Relaxed structures from a DFT study of CHCHCHCHC(C)O adsorbed on Ir(211)

They can include metastable forms and reference structures, such as a clean host or a free molecule. Learned potentials proposed many of the starting structures, and made any amorphous part.

A slab (C6H4Ir72O), relaxed in rev-vdW-DF2 with the first 36 atoms held:
83
Lattice="10.5678 0 0 -2.1136 10.3543 0 0 0 25" pbc="T T F"
Ir 9.511 0.863 6
Ir 7.397 2.589 6
Ir 5.284 4.314 6
Ir 3.17 6.04 6
Ir 1.057 7.766 6
Ir -1.057 9.492 6
Ir 3.523 0 6.788
Ir 1.409 1.726 6.788
Ir -0.705 3.451 6.788
Ir 7.75 5.177 6.788
Ir 5.636 6.903 6.788
Ir 3.523 8.629 6.788
Ir 5.988 0.863 7.575
Ir 3.875 2.589 7.575
Ir 1.761 4.314 7.575
Ir -0.352 6.04 7.575
Ir 8.102 7.766 7.575
Ir 5.988 9.492 7.575
Ir 0 0 8.363
Ir 8.454 1.726 8.363
Ir 6.341 3.451 8.363
Ir 4.227 5.177 8.363
Ir 2.114 6.903 8.363
Ir 0 8.629 8.363
Ir 2.466 0.863 9.151
Ir 0.352 2.589 9.151
Ir 8.806 4.314 9.151
Ir 6.693 6.04 9.151
Ir 4.579 7.766 9.151
Ir 2.466 9.492 9.151
Ir 7.045 0 9.938
Ir 4.932 1.726 9.938
Ir 2.818 3.451 9.938
Ir 0.705 5.177 9.938
Ir -1.409 6.903 9.938
Ir 7.045 8.629 9.938
Ir 9.509 0.834 10.71
Ir 7.383 2.573 10.708
Ir 5.264 4.298 10.714
Ir 3.161 6.018 10.72
Ir 1.046 7.749 10.709
Ir -1.067 9.468 10.709
Ir 1.369 1.697 11.503
Ir 9.856 3.416 11.473
Ir 7.735 5.158 11.453
Ir 5.618 6.882 11.464
Ir 3.499 8.599 11.463
Ir 1.394 10.339 11.453
Ir -0.34 6.05 12.239
Ir 5.966 9.495 12.249
Ir 5.995 0.874 12.269
Ir 3.866 2.613 12.279
Ir 1.745 4.314 12.275
Ir 8.11 7.759 12.251
Ir 8.443 1.751 13.054
Ir 6.345 3.436 13.118
Ir 4.233 5.192 13.136
Ir 2.112 6.911 13.139
Ir 0.018 8.634 13.129
Ir 0.029 0.03 13.262
Ir 2.522 0.817 13.766
Ir 8.788 4.349 13.767
Ir 6.679 5.979 13.771
Ir 4.574 7.744 13.792
Ir 2.49 9.477 13.784
Ir 0.323 2.614 13.958
Ir 4.885 1.655 14.505
Ir 9.1 6.837 14.49
Ir 7.006 8.511 14.529
Ir 7.009 0.014 14.589
Ir 2.841 3.422 14.577
Ir 0.655 5.213 14.592
C 9.484 0.033 14.903
C 9.08 1.14 15.75
C 9.972 2.295 15.944
C 0.826 2.102 16.053
C 1.719 4.504 16.141
H 1.171 1.067 16.17
O 7.893 1.075 16.255
H 9.508 3.186 16.375
C 1.803 3.12 16.493
H 2.291 5.222 16.745
H 2.467 2.812 17.31

A slab (C6H4Ir72O), relaxed in rev-vdW-DF2 with the first 36 atoms held:
83
Lattice="10.5678 0 0 -2.1136 10.3543 0 0 0 25" pbc="T T F"
Ir 9.511 0.863 6
Ir 7.397 2.589 6
Ir 5.284 4.314 6
Ir 3.17 6.04 6
Ir 1.057 7.766 6
Ir -1.057 9.492 6
Ir 3.523 0 6.788
Ir 1.409 1.726 6.788
Ir -0.705 3.451 6.788
Ir 7.75 5.177 6.788
Ir 5.636 6.903 6.788
Ir 3.523 8.629 6.788
Ir 5.988 0.863 7.575
Ir 3.875 2.589 7.575
Ir 1.761 4.314 7.575
Ir -0.352 6.04 7.575
Ir 8.102 7.766 7.575
Ir 5.988 9.492 7.575
Ir 0 0 8.363
Ir 8.454 1.726 8.363
Ir 6.341 3.451 8.363
Ir 4.227 5.177 8.363
Ir 2.114 6.903 8.363
Ir 0 8.629 8.363
Ir 2.466 0.863 9.151
Ir 0.352 2.589 9.151
Ir 8.806 4.314 9.151
Ir 6.693 6.04 9.151
Ir 4.579 7.766 9.151
Ir 2.466 9.492 9.151
Ir 7.045 0 9.938
Ir 4.932 1.726 9.938
Ir 2.818 3.451 9.938
Ir 0.705 5.177 9.938
Ir -1.409 6.903 9.938
Ir 7.045 8.629 9.938
Ir 9.498 0.848 10.71
Ir 7.382 2.571 10.716
Ir 5.269 4.291 10.723
Ir 3.164 6.024 10.711
Ir 1.043 7.747 10.709
Ir -1.067 9.475 10.717
Ir 7.733 5.157 11.45
Ir 1.386 1.696 11.48
Ir 9.842 3.413 11.479
Ir 5.62 6.873 11.464
Ir 3.498 8.596 11.464
Ir 1.394 10.338 11.453
Ir -0.345 6.047 12.243
Ir 5.983 9.476 12.217
Ir 5.989 0.87 12.26
Ir 3.865 2.61 12.296
Ir 1.764 4.325 12.261
Ir 8.11 7.763 12.261
Ir 6.357 3.44 13.14
Ir 4.231 5.173 13.144
Ir 2.116 6.902 13.13
Ir -0.008 8.626 13.128
Ir 0.005 0.015 13.186
Ir 8.481 1.727 13.22
Ir 2.518 0.796 13.772
Ir 0.354 2.639 13.8
Ir 8.783 4.34 13.779
Ir 6.679 6.004 13.776
Ir 4.569 7.749 13.781
Ir 2.458 9.457 13.778
Ir 4.912 1.617 14.505
Ir 9.103 6.834 14.491
Ir 6.997 8.571 14.507
Ir 4.911 10.3 14.525
Ir 2.822 3.362 14.608
Ir 0.65 5.2 14.583
C 9.112 0.364 14.777
C 0.039 2.186 15.83
C 9.929 0.825 15.955
C 1.878 4.746 16.098
H 9.941 2.974 16.222
C 1.411 2.274 16.347
H 2.469 5.578 16.508
H 1.85 1.335 16.704
C 2.11 3.47 16.701
O 10.099 0.113 16.934
H 2.889 3.382 17.466

A slab (C6H4Ir72O), relaxed in rev-vdW-DF2 with the first 36 atoms held:
83
Lattice="10.5678 0 0 -2.1136 10.3543 0 0 0 25" pbc="T T F"
Ir 9.511 0.863 6
Ir 7.397 2.589 6
Ir 5.284 4.314 6
Ir 3.17 6.04 6
Ir 1.057 7.766 6
Ir -1.057 9.492 6
Ir 3.523 0 6.788
Ir 1.409 1.726 6.788
Ir -0.705 3.451 6.788
Ir 7.75 5.177 6.788
Ir 5.636 6.903 6.788
Ir 3.523 8.629 6.788
Ir 5.988 0.863 7.575
Ir 3.875 2.589 7.575
Ir 1.761 4.314 7.575
Ir -0.352 6.04 7.575
Ir 8.102 7.766 7.575
Ir 5.988 9.492 7.575
Ir 0 0 8.363
Ir 8.454 1.726 8.363
Ir 6.341 3.451 8.363
Ir 4.227 5.177 8.363
Ir 2.114 6.903 8.363
Ir 0 8.629 8.363
Ir 2.466 0.863 9.151
Ir 0.352 2.589 9.151
Ir 8.806 4.314 9.151
Ir 6.693 6.04 9.151
Ir 4.579 7.766 9.151
Ir 2.466 9.492 9.151
Ir 7.045 0 9.938
Ir 4.932 1.726 9.938
Ir 2.818 3.451 9.938
Ir 0.705 5.177 9.938
Ir -1.409 6.903 9.938
Ir 7.045 8.629 9.938
Ir 9.5 0.841 10.71
Ir 7.383 2.576 10.713
Ir 5.266 4.3 10.706
Ir 3.156 6.021 10.714
Ir 1.04 7.748 10.716
Ir -1.072 9.472 10.714
Ir 1.392 1.697 11.46
Ir 9.85 3.423 11.454
Ir 7.719 5.156 11.486
Ir 5.611 6.868 11.486
Ir 3.505 8.614 11.452
Ir 1.386 10.327 11.465
Ir 3.878 2.555 12.239
Ir 5.996 0.862 12.261
Ir 1.775 4.311 12.256
Ir -0.343 6.045 12.251
Ir 8.083 7.765 12.271
Ir 5.991 9.509 12.259
Ir 0.002 0.007 13.138
Ir 8.445 1.73 13.104
Ir 6.355 3.476 13.125
Ir 2.127 6.893 13.139
Ir 4.247 5.177 13.185
Ir 0.006 8.633 13.152
Ir 2.431 0.842 13.774
Ir 0.325 2.575 13.779
Ir 8.841 4.309 13.784
Ir 4.555 7.788 13.786
Ir 2.437 9.446 13.764
Ir 6.715 6.08 13.877
Ir 2.763 3.398 14.508
Ir 0.666 5.105 14.498
Ir 9.156 6.855 14.502
Ir 6.984 8.624 14.508
Ir 4.896 1.74 14.58
Ir 4.867 10.299 14.569
C 4.848 3.831 14.759
C 5.465 4.404 15.949
O 6.21 5.44 15.852
C 6.495 1.277 15.982
H 7.23 2.073 16.175
C 5.237 1.384 16.698
H 4.72 0.465 16.989
C 5.235 3.85 17.275
C 5.038 2.539 17.58
H 5.258 4.587 18.083
H 4.777 2.306 18.619

A slab (C6H4Ir72O), relaxed in rev-vdW-DF2 with the first 36 atoms held:
83
Lattice="10.5678 0 0 -2.1136 10.3543 0 0 0 25" pbc="T T F"
Ir 9.511 0.863 6
Ir 7.397 2.589 6
Ir 5.284 4.314 6
Ir 3.17 6.04 6
Ir 1.057 7.766 6
Ir -1.057 9.492 6
Ir 3.523 0 6.788
Ir 1.409 1.726 6.788
Ir -0.705 3.451 6.788
Ir 7.75 5.177 6.788
Ir 5.636 6.903 6.788
Ir 3.523 8.629 6.788
Ir 5.988 0.863 7.575
Ir 3.875 2.589 7.575
Ir 1.761 4.314 7.575
Ir -0.352 6.04 7.575
Ir 8.102 7.766 7.575
Ir 5.988 9.492 7.575
Ir 0 0 8.363
Ir 8.454 1.726 8.363
Ir 6.341 3.451 8.363
Ir 4.227 5.177 8.363
Ir 2.114 6.903 8.363
Ir 0 8.629 8.363
Ir 2.466 0.863 9.151
Ir 0.352 2.589 9.151
Ir 8.806 4.314 9.151
Ir 6.693 6.04 9.151
Ir 4.579 7.766 9.151
Ir 2.466 9.492 9.151
Ir 7.045 0 9.938
Ir 4.932 1.726 9.938
Ir 2.818 3.451 9.938
Ir 0.705 5.177 9.938
Ir -1.409 6.903 9.938
Ir 7.045 8.629 9.938
Ir 9.492 0.849 10.715
Ir 7.402 2.595 10.693
Ir 5.266 4.298 10.717
Ir 3.152 6.025 10.713
Ir 1.042 7.752 10.735
Ir -1.079 9.478 10.706
Ir 1.386 1.705 11.449
Ir 5.62 6.878 11.448
Ir 9.857 3.433 11.458
Ir 7.736 5.152 11.472
Ir 3.5 8.613 11.458
Ir 1.402 10.334 11.451
Ir 6.015 0.903 12.224
Ir 3.87 2.598 12.253
Ir 1.748 4.357 12.288
Ir -0.366 6.025 12.274
Ir 8.138 7.755 12.284
Ir 5.994 9.492 12.253
Ir 8.449 1.73 13.138
Ir 6.318 3.446 13.132
Ir 4.203 5.191 13.129
Ir -2.109 10.342 13.131
Ir -0.042 8.627 13.199
Ir 2.103 6.88 13.315
Ir 2.442 0.883 13.779
Ir 0.35 2.527 13.758
Ir 8.731 4.241 13.848
Ir 6.627 6.047 13.758
Ir 4.604 7.747 13.789
Ir 2.485 9.515 13.836
Ir 4.874 1.664 14.49
Ir 2.777 3.368 14.498
Ir 6.982 8.577 14.503
Ir 4.881 10.288 14.487
Ir 0.659 5.009 14.592
Ir 9.04 6.771 14.642
C 1.298 8.176 14.675
C 8.758 5.013 15.775
C 0.687 8.217 16.042
H 7.823 4.822 16.323
C -0.521 4.693 16.415
C -0.287 7.126 16.358
C 0.368 5.797 16.584
O 0.913 9.149 16.799
H -0.371 3.737 16.927
H 1.263 5.72 17.21
H -0.932 7.435 17.199
